Relaxed structures: Ac4Se3STe2

A uniaxial stress strained Ac4Se3STe2 along [010]. Positive strain is tensile. Indices refer to the conventional cell of the ordered crystal (Cm). On the hexagonal axes of the simpler crystal in which Se and S aren't told apart, [010] is of the type <11-20>. The atoms and the rest of the lattice relaxed, so that the only stress is the imposed one.

Ac4Se3STe2 (Cm), relaxed in PBEsol:
{"group": "Cm", "cell": {"a": 18.003, "b": 4.966, "c": 8.618, "beta": 118.57}, "sites": [["Ac", "2a", 0.1267, 0.5, 0.968], ["Ac", "2a", 0.1292, 0, 0.4549], ["Ac", "2a", 0.3713, 0.5, 0.5357], ["Ac", "2a", 0.373, 0, 0.0419], ["S", "2a", 0.1808, 0.5, 0.3477], ["Se", "2a", 0.1779, 0, 0.8436], ["Se", "2a", 0.3191, 0.5, 0.1526], ["Se", "2a", 0.3218, 0, 0.6555], ["Te", "2a", 0.0006, 0.5, 0.4985], ["Te", "2a", 0.4996, 0.5, 0.0015]]}

Ac4Se3STe2 (Cm), -0.5% uniaxial strain along [010], relaxed in PBEsol:
{"group": "Cm", "cell": {"a": 18.034, "b": 4.941, "c": 8.636, "beta": 118.53}, "sites": [["Ac", "2a", 0.127, 0.5, 0.9583], ["Ac", "2a", 0.1287, 0, 0.4643], ["Ac", "2a", 0.3709, 0.5, 0.5451], ["Ac", "2a", 0.3733, 0, 0.0318], ["S", "2a", 0.319, 0, 0.6529], ["Se", "2a", 0.1785, 0.5, 0.3438], ["Se", "2a", 0.1811, 0, 0.8467], ["Se", "2a", 0.3218, 0.5, 0.1572], ["Te", "2a", 0.0003, 0, 0.9984], ["Te", "2a", 0.4994, 0, 0.5016]]}

Ac4Se3STe2 (Cm), -0.5% uniaxial strain along [010], relaxed in r2SCAN:
{"group": "Cm", "cell": {"a": 18.466, "b": 4.991, "c": 8.727, "beta": 118.08}, "sites": [["Ac", "2a", 0.1279, 0.5, 0.9596], ["Ac", "2a", 0.1297, 0, 0.4654], ["Ac", "2a", 0.3699, 0.5, 0.5436], ["Ac", "2a", 0.3719, 0, 0.0305], ["S", "2a", 0.3185, 0, 0.6524], ["Se", "2a", 0.1798, 0.5, 0.3454], ["Se", "2a", 0.1819, 0, 0.8473], ["Se", "2a", 0.3207, 0.5, 0.1558], ["Te", "2a", 0.4997, 0, 0.5021], ["Te", "2a", 0.4999, 0.5, 0.9979]]}

Ac4Se3STe2 (Cm), +0.5% uniaxial strain along [010], relaxed in PBEsol:
{"group": "Cm", "cell": {"a": 17.97, "b": 4.991, "c": 8.6, "beta": 118.58}, "sites": [["Ac", "2a", 0.127, 0.5, 0.296], ["Ac", "2a", 0.1288, 0, 0.7934], ["Ac", "2a", 0.3708, 0.5, 0.1966], ["Ac", "2a", 0.3734, 0, 0.7147], ["S", "2a", 0.3194, 0, 0.9872], ["Se", "2a", 0.178, 0.5, 0.0108], ["Se", "2a", 0.1806, 0, 0.5131], ["Se", "2a", 0.3223, 0.5, 0.4889], ["Te", "2a", 0.0004, 0, 0.0022], ["Te", "2a", 0.4993, 0, 0.4973]]}

Ac4Se3STe2 (Cm), +0.5% uniaxial strain along [010], relaxed in r2SCAN:
{"group": "Cm", "cell": {"a": 18.413, "b": 5.041, "c": 8.687, "beta": 118.13}, "sites": [["Ac", "2a", 0.1279, 0.5, 0.2968], ["Ac", "2a", 0.1299, 0, 0.7948], ["Ac", "2a", 0.3698, 0.5, 0.1959], ["Ac", "2a", 0.372, 0, 0.7129], ["S", "2a", 0.3188, 0, 0.9864], ["Se", "2a", 0.1794, 0.5, 0.0121], ["Se", "2a", 0.1814, 0, 0.5142], ["Se", "2a", 0.321, 0.5, 0.4876], ["Te", "2a", 0, 0, 0.0019], ["Te", "2a", 0.4996, 0, 0.4975]]}

Ac4Se3STe2 (Cm), +1% uniaxial strain along [010], relaxed in PBEsol:
{"group": "Cm", "cell": {"a": 17.929, "b": 5.015, "c": 8.583, "beta": 118.55}, "sites": [["Ac", "2a", 0.127, 0.5, 0.2961], ["Ac", "2a", 0.1289, 0, 0.7936], ["Ac", "2a", 0.3708, 0.5, 0.1965], ["Ac", "2a", 0.3734, 0, 0.7146], ["S", "2a", 0.3196, 0, 0.9882], ["Se", "2a", 0.1777, 0.5, 0.0096], ["Se", "2a", 0.1804, 0, 0.5118], ["Se", "2a", 0.3225, 0.5, 0.4901], ["Te", "2a", 0.0004, 0, 0.0021], ["Te", "2a", 0.4993, 0, 0.4973]]}

Ac4Se3STe2 (Cm), +1% uniaxial strain along [010], relaxed in r2SCAN:
{"group": "Cm", "cell": {"a": 18.371, "b": 5.066, "c": 8.668, "beta": 118.06}, "sites": [["Ac", "2a", 0.128, 0.5, 0.297], ["Ac", "2a", 0.13, 0, 0.7952], ["Ac", "2a", 0.3698, 0.5, 0.1958], ["Ac", "2a", 0.372, 0, 0.7127], ["S", "2a", 0.319, 0, 0.9873], ["Se", "2a", 0.1792, 0.5, 0.011], ["Se", "2a", 0.1812, 0, 0.513], ["Se", "2a", 0.3211, 0.5, 0.4887], ["Te", "2a", 0, 0, 0.0018], ["Te", "2a", 0.4996, 0, 0.4975]]}

Ac4Se3STe2 (Cm), +1% uniaxial strain along [010], other dimensions held, relaxed in PBEsol:
{"group": "Cm", "cell": {"a": 18.003, "b": 5.015, "c": 8.618, "beta": 118.57}, "sites": [["Ac", "2a", 0.1269, 0.5, 0.9682], ["Ac", "2a", 0.1294, 0, 0.4551], ["Ac", "2a", 0.3708, 0.5, 0.5355], ["Ac", "2a", 0.3727, 0, 0.0418], ["S", "2a", 0.1805, 0.5, 0.3486], ["Se", "2a", 0.1776, 0, 0.8445], ["Se", "2a", 0.3195, 0.5, 0.1517], ["Se", "2a", 0.3222, 0, 0.6547], ["Te", "2a", 0.0006, 0.5, 0.4985], ["Te", "2a", 0.4997, 0.5, 0.0016]]}

Ac4Se3STe2 (Cm), +1% uniaxial strain along [010], other dimensions held, relaxed in r2SCAN:
{"group": "Cm", "cell": {"a": 18.443, "b": 5.066, "c": 8.705, "beta": 118.12}, "sites": [["Ac", "2a", 0.1282, 0.5, 0.9593], ["Ac", "2a", 0.1303, 0, 0.4654], ["Ac", "2a", 0.3697, 0.5, 0.5436], ["Ac", "2a", 0.3717, 0, 0.0308], ["S", "2a", 0.3189, 0, 0.6511], ["Se", "2a", 0.1793, 0.5, 0.347], ["Se", "2a", 0.1813, 0, 0.8489], ["Se", "2a", 0.321, 0.5, 0.154], ["Te", "2a", 0.4997, 0, 0.5019], ["Te", "2a", 0.4999, 0.5, 0.9981]]}
